Relaxed structures: P-3m1 Mg3Nb6O11(11-20) on F-43m CdSe(110)

1 cell of Mg3Nb6O11(11-20) on 3 of CdSe(110), with [0001] along [1-1-2]; the film is strained by +1.3% and +0.5% in the plane and −0.7% along its normal. The learned potential PET-MAD placed the film on the substrate, for up to three pairs of terminations. DFT then relaxed up to 6 Å on each side of the interface, with the rest of the substrate held and the rest of the film rigid, and the same atoms of each slab alone.

The interface (33 Cd, 24 Mg, 48 Nb, 88 O and 33 Se atoms), relaxed in r2SCAN+rVV10:
226
Lattice="4.3211 6.1109 0 -8.6421 6.1109 0 0 0 60.48" pbc="T T F"
Se -2.155 1.693 6.904
Se -6.476 7.804 6.904
Se -2.155 7.804 6.904
Cd 0.005 0.479 7.636
Cd -4.316 6.59 7.636
Cd 0.005 6.59 7.636
Cd -2.156 3.071 9.129
Cd 2.165 3.071 9.129
Cd -2.156 9.182 9.129
Se -4.318 4.598 9.299
Se 0.003 4.598 9.299
Se -4.318 10.708 9.299
Se -2.156 1.574 11.366
Se -6.477 7.685 11.366
Se -2.156 7.685 11.366
Cd 0.005 0.041 11.455
Cd -4.316 6.152 11.455
Cd 0.005 6.152 11.455
Cd -2.16 3.055 13.561
Cd 2.16 3.055 13.561
Se -4.321 4.583 13.561
Se 0 4.583 13.561
Cd -2.16 9.166 13.561
Se -4.321 10.694 13.561
Cd 0 0 15.722
Se -2.161 1.528 15.722
Cd -4.321 6.111 15.722
Cd 0 6.111 15.722
Se -6.482 7.639 15.722
Se -2.161 7.639 15.722
Cd -2.16 3.055 17.882
Cd 2.16 3.055 17.882
Se -4.321 4.583 17.882
Se 0 4.583 17.882
Cd -2.16 9.166 17.882
Se -4.321 10.694 17.882
Cd 0 0 20.043
Se -2.16 1.528 20.043
Cd -4.321 6.111 20.043
Cd 0 6.111 20.043
Se -6.482 7.639 20.043
Se -2.161 7.639 20.043
Cd -2.16 3.055 22.203
Cd 2.16 3.055 22.203
Se -4.321 4.583 22.203
Se 0 4.583 22.203
Cd -2.16 9.166 22.203
Se -4.321 10.694 22.203
Se -6.42 7.546 24.206
Cd 0.124 6.102 24.332
Se -2.103 7.521 24.294
Cd -0.012 0.057 24.439
Se -2.15 1.634 24.412
Cd -4.297 6.043 24.382
Cd -2.104 3.282 26.5
Se 0.239 4.537 26.459
Cd -2.134 8.839 26.527
Se -4.479 4.614 26.628
Cd -6.732 8.578 26.62
Se 0.257 0.438 27.249
Se -4.428 9.132 27.661
Cd 0.766 6.149 28.448
Cd -4.558 6.588 28.623
Se -1.767 7.044 28.845
Se -2.403 2.404 28.96
Cd -0.745 9.498 29.221
O -6.426 5.12 29.51
Nb -4.181 11.272 29.544
Nb 0.176 1.939 29.556
O 2.351 5.067 29.638
O -6.481 8.111 29.651
O -4.387 6.519 30.935
O 0.178 3.446 30.956
Mg 2.303 3.536 31
Nb -6.552 6.568 30.971
Nb 2.45 6.584 31.022
O -4.252 9.773 31.006
Mg -3.249 8.065 31.139
O -4.269 3.56 31.165
Mg -0.838 5.132 31.174
O 0.378 6.587 31.198
Nb 0.102 1.917 32.373
O 2.399 5.075 32.422
O -6.47 8.144 32.408
Nb -4.184 11.31 32.384
O -2.026 2.034 32.492
O -6.385 5.099 32.518
Nb -4.232 4.965 32.567
O -2.149 5.106 32.583
O -1.959 8.141 32.594
Nb 0.142 8.258 32.584
O 0.113 0.518 33.98
O 0.007 3.446 33.959
Nb -2.235 3.567 34
Mg 1.146 5.072 33.995
O -4.145 6.541 33.997
Mg -2.056 6.628 34.015
O 0.026 6.715 34.035
Mg -5.26 8.187 33.996
Nb -1.871 9.682 34.008
O -4.107 9.805 33.985
Nb -4.221 4.977 35.386
O -2.139 5.102 35.405
O -1.966 8.157 35.406
Nb 0.118 8.284 35.389
O -2.052 2.042 35.486
O -6.375 5.103 35.49
Nb 0.1 1.919 35.592
O 2.354 5.103 35.579
O -6.456 8.155 35.577
Nb -4.203 11.336 35.597
O 0.18 3.468 36.985
O -4.214 3.573 36.986
Mg 2.272 3.575 36.989
Mg -0.924 5.139 36.987
O -4.317 6.509 36.988
Nb -6.551 6.643 36.987
Nb 2.448 6.614 36.988
O 0.218 6.745 36.989
Mg -3.175 8.118 36.989
O -4.279 9.788 36.99
Nb 0.1 1.922 38.38
O 2.355 5.101 38.4
O -6.46 8.157 38.399
Nb -4.203 11.34 38.383
O -2.054 2.048 38.484
O -6.373 5.098 38.48
Nb -4.221 4.975 38.586
O -2.135 5.099 38.571
O -1.967 8.158 38.573
Nb 0.118 8.281 38.591
O 0.107 0.518 39.98
O 0.004 3.453 39.982
Nb -2.23 3.587 39.981
Mg 1.146 5.063 39.983
O -4.141 6.524 39.979
Mg -2.05 6.63 39.982
O 0.042 6.732 39.984
Mg -5.246 8.194 39.98
Nb -1.873 9.67 39.982
O -4.103 9.801 39.982
Nb -4.221 4.977 41.374
O -2.139 5.102 41.393
O -1.966 8.157 41.394
Nb 0.118 8.284 41.377
O -2.052 2.042 41.474
O -6.375 5.103 41.478
Nb 0.1 1.919 41.579
O 2.354 5.103 41.567
O -6.456 8.155 41.565
Nb -4.203 11.336 41.585
O 0.18 3.468 42.973
O -4.214 3.573 42.974
Mg 2.272 3.575 42.976
Mg -0.924 5.139 42.974
O -4.317 6.509 42.976
Nb -6.551 6.643 42.975
Nb 2.448 6.614 42.976
O 0.218 6.745 42.976
Mg -3.175 8.118 42.977
O -4.279 9.788 42.977
Nb 0.1 1.922 44.367
O 2.355 5.101 44.388
O -6.46 8.157 44.387
Nb -4.203 11.34 44.371
O -2.054 2.048 44.471
O -6.373 5.098 44.467
Nb -4.221 4.975 44.573
O -2.135 5.099 44.559
O -1.967 8.158 44.561
Nb 0.118 8.281 44.579
O 0.107 0.518 45.968
O 0.004 3.453 45.97
Nb -2.23 3.587 45.969
Mg 1.146 5.063 45.971
O -4.141 6.524 45.967
Mg -2.05 6.63 45.97
O 0.042 6.732 45.971
Mg -5.246 8.194 45.968
Nb -1.873 9.67 45.97
O -4.103 9.801 45.97
Nb -4.221 4.977 47.361
O -2.139 5.102 47.381
O -1.966 8.157 47.382
Nb 0.118 8.284 47.365
O -2.052 2.042 47.461
O -6.375 5.103 47.465
Nb 0.1 1.919 47.567
O 2.354 5.103 47.554
O -6.456 8.155 47.552
Nb -4.203 11.336 47.572
O 0.187 3.486 48.933
Mg 2.263 3.584 48.926
Mg -3.184 8.13 48.913
O -4.197 3.578 48.971
Mg -0.959 5.121 48.968
O -4.323 6.516 48.99
Nb -6.563 6.621 48.95
Nb 2.464 6.638 48.95
O 0.214 6.734 48.995
O -4.296 9.773 48.958
O -6.471 8.194 50.345
Nb 0.091 1.934 50.445
O -6.382 5.099 50.442
O 2.371 5.091 50.371
Nb -4.183 11.359 50.448
O -2.052 2.062 50.481
O -1.966 8.177 50.515
Nb -4.232 4.955 50.586
O -2.163 5.101 50.566
Nb 0.128 8.301 50.57
Mg -5.069 8.252 51.634
Mg 0.962 5.105 51.667
O 0.146 0.539 51.791
O -0.077 3.548 51.834
Mg -2.062 6.607 51.925
O -4.008 9.781 51.908
O -4.236 6.564 51.955
O 0.002 6.736 51.959
Nb -1.949 9.607 51.962
Nb -2.178 3.509 52.093
Nb -4.164 5.04 53.253
O -2.234 5.108 53.334
O -1.981 8.096 53.271
Nb 0.037 8.249 53.325
O -2.348 2.188 53.548

The strained slab of P-3m1 Mg3Nb6O11(11-20) alone (24 Mg, 48 Nb and 88 O atoms), relaxed in r2SCAN+rVV10:
160
Lattice="4.3211 6.1109 0 -8.6421 6.1109 0 0 0 38.4" pbc="T T F"
O -6.66 5.315 7.139
Nb 0.192 2.098 7.396
O 2.294 5.133 7.448
O -6.547 8.23 7.353
Nb -4.257 11.418 7.399
Nb -6.512 6.627 8.622
O 0.099 3.567 8.739
Nb 2.304 6.618 8.749
O -4.318 9.861 8.717
Mg 2.276 3.625 8.765
O 0.292 6.806 8.764
O -4.111 3.646 8.881
O -4.438 6.639 8.852
Mg -0.765 5.269 9.046
Mg -3.401 8.193 9.047
Nb 0.079 1.983 10.109
O -6.5 8.258 10.137
Nb -4.179 11.414 10.112
Nb -4.241 5.032 10.245
O -6.402 5.16 10.208
O 2.363 5.188 10.176
O -2.05 2.08 10.257
O -2.149 5.189 10.338
O -1.966 8.206 10.311
Nb 0.115 8.381 10.269
O 0.087 0.588 11.702
O 0.005 3.509 11.684
Nb -2.24 3.627 11.737
O -4.138 6.608 11.748
O 0.025 6.772 11.731
Mg -5.278 8.236 11.721
Nb -1.866 9.755 11.725
O -4.118 9.866 11.673
Mg 1.133 5.14 11.773
Mg -2.064 6.698 11.753
Nb -4.226 5.037 13.11
O -2.145 5.162 13.13
O -1.971 8.217 13.131
Nb 0.113 8.344 13.114
O -2.058 2.102 13.21
O -6.381 5.163 13.214
Nb 0.095 1.979 13.316
O 2.348 5.163 13.303
O -6.461 8.215 13.301
Nb -4.209 11.396 13.321
O 0.174 3.528 14.71
O -4.22 3.633 14.71
Mg 2.266 3.635 14.713
Mg -0.93 5.199 14.711
O -4.322 6.569 14.713
Nb -6.557 6.703 14.712
Nb 2.443 6.674 14.713
O 0.212 6.805 14.713
Mg -3.181 8.178 14.713
O -4.285 9.848 14.714
Nb 0.095 1.982 16.104
O 2.35 5.161 16.125
O -6.466 8.217 16.123
Nb -4.208 11.4 16.108
O -2.06 2.108 16.208
O -6.379 5.158 16.204
Nb -4.226 5.035 16.31
O -2.14 5.159 16.295
O -1.973 8.218 16.297
Nb 0.112 8.341 16.315
O 0.101 0.578 17.704
O -0.001 3.513 17.707
Nb -2.236 3.647 17.706
Mg 1.14 5.123 17.707
O -4.147 6.584 17.703
Mg -2.055 6.69 17.707
O 0.036 6.792 17.708
Mg -5.251 8.254 17.705
Nb -1.878 9.73 17.706
O -4.109 9.861 17.707
Nb -4.226 5.037 19.098
O -2.145 5.162 19.117
O -1.971 8.217 19.119
Nb 0.113 8.344 19.102
O -2.058 2.102 19.198
O -6.381 5.163 19.202
Nb 0.095 1.979 19.304
O 2.348 5.163 19.291
O -6.461 8.215 19.289
Nb -4.209 11.396 19.309
O 0.174 3.528 20.697
O -4.22 3.633 20.698
Mg 2.266 3.635 20.701
Mg -0.93 5.199 20.699
O -4.322 6.569 20.701
Nb -6.557 6.703 20.699
Nb 2.443 6.674 20.7
O 0.212 6.805 20.701
Mg -3.181 8.178 20.701
O -4.285 9.848 20.702
Nb 0.095 1.982 22.092
O 2.35 5.161 22.112
O -6.466 8.217 22.111
Nb -4.208 11.4 22.095
O -2.06 2.108 22.196
O -6.379 5.158 22.192
Nb -4.226 5.035 22.298
O -2.14 5.159 22.283
O -1.973 8.218 22.285
Nb 0.112 8.341 22.303
O 0.101 0.578 23.692
O -0.001 3.513 23.694
Nb -2.236 3.647 23.693
Mg 1.14 5.123 23.695
O -4.147 6.584 23.691
Mg -2.055 6.69 23.694
O 0.036 6.792 23.696
Mg -5.251 8.254 23.693
Nb -1.878 9.73 23.694
O -4.109 9.861 23.695
Nb -4.226 5.037 25.086
O -2.145 5.162 25.105
O -1.971 8.217 25.106
Nb 0.113 8.344 25.089
O -2.058 2.102 25.186
O -6.381 5.163 25.19
Nb 0.095 1.979 25.291
O 2.348 5.163 25.279
O -6.461 8.215 25.277
Nb -4.209 11.396 25.297
Mg -3.189 8.19 26.637
O 0.181 3.546 26.658
O -4.203 3.638 26.696
Mg 2.257 3.644 26.651
Mg -0.965 5.181 26.693
O -4.329 6.576 26.715
Nb -6.569 6.681 26.674
Nb 2.458 6.698 26.675
O 0.209 6.794 26.72
O -4.302 9.833 26.682
O 2.365 5.151 28.095
O -6.477 8.254 28.069
Nb 0.085 1.994 28.17
O -2.058 2.122 28.205
O -6.387 5.159 28.167
O -1.972 8.237 28.24
Nb -4.189 11.419 28.173
Nb -4.237 5.015 28.31
O -2.169 5.161 28.291
Nb 0.123 8.361 28.294
Mg 0.957 5.165 29.392
Mg -5.075 8.312 29.359
O 0.14 0.599 29.516
O -0.082 3.608 29.558
Mg -2.068 6.667 29.649
O -4.013 9.841 29.632
O -4.242 6.623 29.68
O -0.004 6.796 29.683
Nb -1.955 9.667 29.686
Nb -2.183 3.569 29.817
Nb -4.17 5.1 30.978
O -1.986 8.156 30.995
Nb 0.031 8.309 31.049
O -2.239 5.168 31.058
O -2.354 2.248 31.272

The interface (33 Cd, 24 Mg, 48 Nb, 88 O and 33 Se atoms), relaxed in r2SCAN+rVV10:
226
Lattice="4.3211 6.1109 0 -8.6421 6.1109 0 0 0 60.48" pbc="T T F"
Se -2.155 1.693 7.028
Se -6.476 7.804 7.028
Se -2.155 7.804 7.028
Cd 0.005 0.479 7.76
Cd -4.316 6.59 7.76
Cd 0.005 6.59 7.76
Cd -2.156 3.071 9.252
Cd 2.165 3.071 9.252
Cd -2.156 9.182 9.252
Se -4.318 4.598 9.422
Se 0.003 4.598 9.422
Se -4.318 10.708 9.422
Se -2.156 1.574 11.489
Se -6.477 7.685 11.489
Se -2.156 7.685 11.489
Cd 0.005 0.041 11.578
Cd -4.316 6.152 11.578
Cd 0.005 6.152 11.578
Cd -2.16 3.055 13.684
Cd 2.16 3.055 13.684
Se -4.321 4.583 13.684
Se 0 4.583 13.684
Cd -2.16 9.166 13.684
Se -4.321 10.694 13.684
Cd 0 0 15.845
Se -2.161 1.528 15.845
Cd -4.321 6.111 15.845
Cd 0 6.111 15.845
Se -6.482 7.639 15.845
Se -2.161 7.639 15.845
Cd -2.16 3.055 18.005
Cd 2.16 3.055 18.005
Se -4.321 4.583 18.005
Se 0 4.583 18.005
Cd -2.16 9.166 18.005
Se -4.321 10.694 18.005
Cd 0 0 20.166
Se -2.16 1.528 20.166
Cd -4.321 6.111 20.166
Cd 0 6.111 20.166
Se -6.482 7.639 20.166
Se -2.161 7.639 20.166
Cd -2.16 3.055 22.326
Cd 2.16 3.055 22.326
Se -4.321 4.583 22.326
Se 0 4.583 22.326
Cd -2.16 9.166 22.326
Se -4.321 10.694 22.326
Se -6.401 7.548 24.347
Se -2.157 7.419 24.408
Se -2.292 1.661 24.517
Cd 4.229 6.115 24.451
Cd -4.338 5.918 24.604
Cd 0.086 6.008 24.564
Cd 1.872 2.762 26.526
Cd -1.934 8.673 26.649
Cd -2.113 3.014 26.827
Se -4.39 4.38 26.812
Se 0.036 4.567 26.967
Cd 4.194 6.126 27.082
Se -4.333 9.629 27.292
Se -6.995 7.281 28.72
Se 2.434 7.21 28.837
Cd -4.773 5.888 28.956
Se -2.519 7.318 28.951
Cd -0.015 6.751 29.364
Nb 0.386 3.713 29.725
O 2.443 3.857 29.747
O -1.639 4.081 29.729
Nb -3.996 9.759 29.796
O -2.269 10.361 29.846
Nb 2.01 5.361 31.007
Mg -2.132 2.494 31.114
Nb -1.902 5.464 31.086
O -4.425 11.333 31.064
O -4.097 5.503 31.164
Mg -7.645 6.855 31.179
O -4.314 8.495 31.202
O 0.192 8.502 31.242
O 0.023 2.457 31.269
Mg -5.268 3.935 31.282
Nb 0.016 6.919 32.421
O 2.122 6.977 32.393
O -1.993 3.983 32.531
Nb 0.081 4.079 32.533
O 2.206 3.962 32.639
O -2.148 7.012 32.615
O -6.381 6.955 32.694
Nb -4.282 7.078 32.691
Nb -4.335 9.91 32.775
O -2.25 10.032 32.762
Mg -1.068 0.911 34.072
O 0.111 2.521 34.122
Mg -3.26 3.88 34.088
Mg -6.467 5.446 34.139
O -4.375 5.547 34.114
O 0.037 5.498 34.094
O -0.096 8.359 34.102
Nb -6.309 8.495 34.119
Nb -2.325 8.491 34.126
O -4.249 11.475 34.137
O -6.387 6.976 35.527
Nb -4.305 7.101 35.508
Nb -4.323 9.905 35.511
O -2.239 10.032 35.528
O 2.168 3.925 35.608
O -2.151 6.975 35.612
O -2.07 3.923 35.699
Nb 0.016 4.048 35.714
Nb -0.002 6.852 35.719
O 2.083 6.975 35.701
Mg -2.156 2.392 37.111
O -0.064 2.499 37.107
Mg -5.351 3.96 37.111
Nb -1.975 5.435 37.109
Nb 1.989 5.464 37.11
O -4.209 5.569 37.11
Mg -7.602 6.939 37.109
O 0.074 8.401 37.112
O -4.312 8.505 37.108
O -4.423 11.444 37.111
O -2.066 3.921 38.521
Nb 0.016 4.045 38.502
Nb -0.002 6.849 38.505
O 2.082 6.976 38.522
O 2.17 3.919 38.606
O -2.153 6.98 38.602
O -6.391 6.979 38.693
Nb -4.305 7.103 38.708
Nb -4.323 9.908 38.713
O -2.238 10.031 38.695
Mg -1.03 0.905 40.105
O 0.112 2.514 40.104
Mg -3.28 3.884 40.103
Mg -6.477 5.448 40.104
O 0.009 5.449 40.102
O -4.385 5.554 40.101
O -0.102 8.388 40.104
Nb -6.296 8.491 40.103
Nb -2.332 8.519 40.104
O -4.247 11.457 40.106
O -6.387 6.976 41.515
Nb -4.305 7.101 41.496
Nb -4.323 9.905 41.499
O -2.239 10.032 41.516
O 2.168 3.925 41.595
O -2.151 6.975 41.6
O -2.07 3.923 41.687
Nb 0.016 4.048 41.701
Nb -0.002 6.852 41.707
O 2.083 6.975 41.689
Mg -2.156 2.392 43.098
O -0.064 2.499 43.095
Mg -5.351 3.96 43.099
Nb -1.975 5.435 43.097
Nb 1.989 5.464 43.098
O -4.209 5.569 43.098
Mg -7.602 6.939 43.096
O 0.074 8.401 43.099
O -4.312 8.505 43.096
O -4.423 11.444 43.098
O -2.066 3.921 44.509
Nb 0.016 4.045 44.489
Nb -0.002 6.849 44.493
O 2.082 6.976 44.51
O 2.17 3.919 44.593
O -2.153 6.98 44.589
O -6.391 6.979 44.68
Nb -4.305 7.103 44.695
Nb -4.323 9.908 44.7
O -2.238 10.031 44.682
Mg -1.03 0.905 46.092
O 0.112 2.514 46.092
Mg -3.28 3.884 46.09
Mg -6.477 5.448 46.092
O 0.009 5.449 46.09
O -4.385 5.554 46.089
O -0.102 8.388 46.092
Nb -6.296 8.491 46.091
Nb -2.332 8.519 46.092
O -4.247 11.457 46.093
O -6.387 6.976 47.502
Nb -4.305 7.101 47.483
Nb -4.323 9.905 47.487
O -2.239 10.032 47.504
O 2.168 3.925 47.583
O -2.151 6.975 47.587
O -2.07 3.923 47.674
Nb 0.016 4.048 47.689
Nb -0.002 6.852 47.694
O 2.083 6.975 47.676
Nb -1.965 5.439 49.022
Mg -7.689 6.905 49.03
Mg -2.143 2.386 49.085
O -0.071 2.496 49.08
Mg -5.383 3.983 49.08
Nb 1.975 5.447 49.103
O -4.2 5.545 49.103
O 0.054 8.419 49.099
O -4.319 8.584 49.097
O -4.445 11.368 49.158
O -2.193 6.984 50.434
O -2.075 3.945 50.472
Nb 0.002 4.037 50.525
Nb 0.016 6.933 50.525
O 2.058 6.991 50.531
O -6.426 6.985 50.589
Nb -4.329 7.169 50.604
O 2.174 4.031 50.702
O -2.152 10.147 50.819
Nb -4.344 9.985 50.92
Nb -2.097 8.39 51.814
Mg -3.265 4.165 51.942
Nb -6.515 8.442 51.895
O 0.075 2.439 51.983
O -0.188 5.403 52.076
Mg -6.519 5.591 52.123
O -4.18 11.503 52.123
Mg -1.091 0.851 52.247
O -4.401 5.69 52.21
O 0.009 8.716 52.241
Nb -0.058 6.945 53.224
Nb -4.187 7.496 53.207
O -6.22 7.267 53.421
O 1.744 6.958 53.594
O -2.095 7.361 53.622

The strained slab of P-3m1 Mg3Nb6O11(11-20) alone (24 Mg, 48 Nb and 88 O atoms), relaxed in r2SCAN+rVV10:
160
Lattice="4.3211 6.1109 0 -8.6421 6.1109 0 0 0 38.4" pbc="T T F"
O 2.088 4.601 7.297
O -1.955 4.79 7.382
Nb 0.092 4.865 7.591
Nb -4.537 10.913 7.565
O -0.784 0.64 7.692
O -7.103 5.513 7.779
Mg 0.859 1.33 8.615
Mg -2.319 3.082 8.658
O -0.115 3.169 8.68
Mg -5.522 4.671 8.739
O -0.026 9.125 8.75
O -4.413 9.252 8.681
O -4.261 6.174 8.834
Nb -2.247 5.981 8.882
Nb 2.094 5.968 8.972
Nb -0.172 7.522 9.887
O 1.994 7.67 10.029
O -2.185 4.489 10.203
Nb -0.109 4.668 10.194
O -6.565 7.59 10.242
O -2.317 7.64 10.18
Nb -4.473 7.734 10.252
O 2.012 4.548 10.375
Nb -4.472 10.505 10.351
O -2.386 10.622 10.371
Mg -1.192 1.513 11.723
O -0.023 3.089 11.736
Mg -3.482 4.448 11.732
Mg -6.616 6.044 11.716
O -0.13 6.104 11.712
O -4.526 6.175 11.69
O -0.262 8.909 11.662
Nb -6.456 9.073 11.737
Nb -2.47 9.085 11.723
O -4.392 12.065 11.753
O -6.534 7.566 13.131
Nb -4.453 7.691 13.112
Nb -4.471 10.495 13.115
O -2.387 10.622 13.132
O 2.021 4.515 13.212
O -2.298 7.565 13.216
O -2.218 4.513 13.303
Nb -0.132 4.638 13.318
Nb -0.149 7.443 13.323
O 1.936 7.565 13.305
Mg 0.893 1.418 14.713
Mg -2.303 2.982 14.714
O -0.211 3.089 14.711
Mg -5.498 4.55 14.715
O 4.072 5.923 14.714
Nb -2.122 6.025 14.713
Nb 1.841 6.054 14.714
O -4.357 6.159 14.714
O -0.073 8.991 14.716
O -4.459 9.095 14.712
O -2.213 4.511 16.125
Nb -0.132 4.635 16.106
Nb -0.15 7.439 16.109
O 1.934 7.567 16.126
O 2.023 4.51 16.21
O -2.3 7.571 16.206
O -6.539 7.569 16.297
Nb -4.453 7.694 16.311
Nb -4.47 10.498 16.317
O -2.385 10.621 16.299
Mg -1.177 1.495 17.709
O -0.036 3.104 17.708
Mg -3.428 4.474 17.706
Mg -6.624 6.038 17.708
O -0.138 6.04 17.706
O -4.532 6.144 17.705
O -0.249 8.978 17.708
Nb -6.444 9.081 17.707
Nb -2.48 9.109 17.708
O -4.394 12.047 17.709
O -6.534 7.566 19.119
Nb -4.453 7.691 19.099
Nb -4.471 10.495 19.103
O -2.387 10.622 19.12
O 2.021 4.515 19.199
O -2.298 7.565 19.203
O -2.218 4.513 19.29
Nb -0.132 4.638 19.305
Nb -0.149 7.443 19.311
O 1.936 7.565 19.293
Mg 0.893 1.418 20.7
Mg -2.303 2.982 20.702
O -0.211 3.089 20.699
Mg -5.498 4.55 20.703
O 4.072 5.923 20.702
Nb -2.122 6.025 20.701
Nb 1.841 6.054 20.702
O -4.357 6.159 20.702
O -0.073 8.991 20.703
O -4.459 9.095 20.7
O -2.213 4.511 22.113
Nb -0.132 4.635 22.093
Nb -0.15 7.439 22.097
O 1.934 7.567 22.114
O 2.023 4.51 22.197
O -2.3 7.571 22.193
O -6.539 7.569 22.284
Nb -4.453 7.694 22.299
Nb -4.47 10.498 22.304
O -2.385 10.621 22.286
Mg -1.177 1.495 23.696
O -0.036 3.104 23.696
Mg -3.428 4.474 23.694
Mg -6.624 6.038 23.696
O -0.138 6.04 23.693
O -4.532 6.144 23.692
O -0.249 8.978 23.696
Nb -6.444 9.081 23.695
Nb -2.48 9.109 23.695
O -4.394 12.047 23.697
O -6.534 7.566 25.106
Nb -4.453 7.691 25.087
Nb -4.471 10.495 25.091
O -2.387 10.622 25.108
O 2.021 4.515 25.187
O -2.298 7.565 25.191
O -2.218 4.513 25.278
Nb -0.132 4.638 25.293
Nb -0.149 7.443 25.298
O 1.936 7.565 25.28
Mg 0.806 1.384 26.634
Nb -2.112 6.029 26.626
Mg -2.29 2.976 26.688
O -0.218 3.086 26.683
Mg -5.53 4.573 26.684
Nb 1.828 6.037 26.707
O -4.348 6.135 26.707
O -0.093 9.009 26.703
O -4.467 9.174 26.701
O 4.05 5.847 26.762
O -2.34 7.574 28.038
O -2.222 4.535 28.076
Nb -0.145 4.627 28.129
Nb -0.131 7.523 28.129
O 1.911 7.581 28.135
O -6.573 7.575 28.193
Nb -4.476 7.76 28.208
O 2.026 4.621 28.305
O -2.299 10.737 28.423
Nb -4.491 10.575 28.524
Nb -2.244 8.98 29.418
Nb 1.98 2.921 29.498
Mg -3.412 4.755 29.546
O -0.073 3.029 29.587
O -0.335 5.993 29.68
Mg -6.667 6.181 29.727
O -4.327 12.093 29.726
O -4.459 3.195 29.845
O -4.548 6.281 29.814
Mg -1.238 1.441 29.85
Nb -0.205 7.535 30.828
Nb -4.334 8.086 30.811
O -6.367 7.857 31.025
O 1.596 7.548 31.198
O -2.243 7.951 31.226
